Relaxed point defects in Al2IrO6 (P42/mnm)

Each is one defect in a periodic cell, named by the atoms that it adds and removes. Nearby atoms may have rearranged, and its site needn't be the most stable one. Unless it was free, the lattice is the bulk crystal's, which may come from another functional.

One O vacancy (Al16Ir8O47, net moment 0.1 μB), relaxed in r2SCAN:
71
Lattice="-0.0005 -8.7965 0 -8.7965 -0.0005 0 0 0 -8.8126" pbc="T T T"
Ir -8.777 -8.777 -8.795
O -3.067 -7.47 -8.803
O -7.44 -7.44 -8.79
O -7.47 -3.067 -8.803
O -1.315 -1.315 -8.781
Al -6.466 -6.466 -7.485
O -5.342 -7.919 -7.283
Al -2.195 -6.603 -7.334
O -7.919 -5.342 -7.283
O -3.539 -5.28 -7.334
O -5.28 -3.539 -7.334
O -0.882 -3.55 -7.322
Al -6.603 -2.195 -7.334
Al -2.231 -2.231 -7.342
O -3.55 -0.882 -7.322
O -0.8 -7.883 -7.249
O -7.883 -0.8 -7.249
Al -4.406 -8.795 -5.889
O -3.07 -7.487 -5.922
O -5.779 -5.779 -5.923
O -1.355 -5.7 -5.909
Al -8.795 -4.406 -5.889
Al -4.422 -4.422 -5.896
O -7.487 -3.07 -5.922
O -3.105 -3.105 -5.902
O -5.7 -1.355 -5.909
O -1.398 -1.398 -5.94
Al -0.166 -0.166 -5.872
O -0.795 -7.911 -4.456
O -7.911 -0.795 -4.456
O -5.284 -7.954 -4.419
Ir -2.206 -6.596 -4.418
O -7.954 -5.284 -4.419
O -3.573 -5.281 -4.414
O -5.281 -3.573 -4.414
O -0.881 -3.544 -4.41
Ir -6.596 -2.206 -4.418
Ir -2.231 -2.231 -4.398
O -3.544 -0.881 -4.41
Ir -6.565 -6.565 -4.327
Al -4.372 -4.372 -2.951
Al -8.781 -8.781 -2.949
O -7.45 -7.45 -2.853
O -3.06 -7.5 -2.923
O -5.724 -5.724 -2.866
O -1.338 -5.726 -2.91
Al -0.021 -4.4 -2.932
O -7.5 -3.06 -2.923
O -3.067 -3.067 -2.879
O -5.726 -1.338 -2.91
O -1.322 -1.322 -2.924
Al -4.4 -0.021 -2.932
O -5.268 -7.93 -1.505
O -0.861 -7.924 -1.499
Al -6.61 -6.61 -1.454
Al -2.203 -6.614 -1.483
O -7.93 -5.268 -1.505
O -3.522 -5.272 -1.526
O -5.272 -3.522 -1.526
O -0.874 -3.521 -1.489
Al -6.614 -2.203 -1.483
Al -2.168 -2.168 -1.475
O -7.924 -0.861 -1.499
O -3.521 -0.874 -1.489
O -5.708 -5.708 -0.085
O -1.337 -5.75 -0.004
Ir -4.363 -4.363 -0.03
Ir -0.003 -4.416 -0.001
O -3.042 -3.042 -0.013
O -5.75 -1.337 -0.004
Ir -4.416 -0.003 -0.001
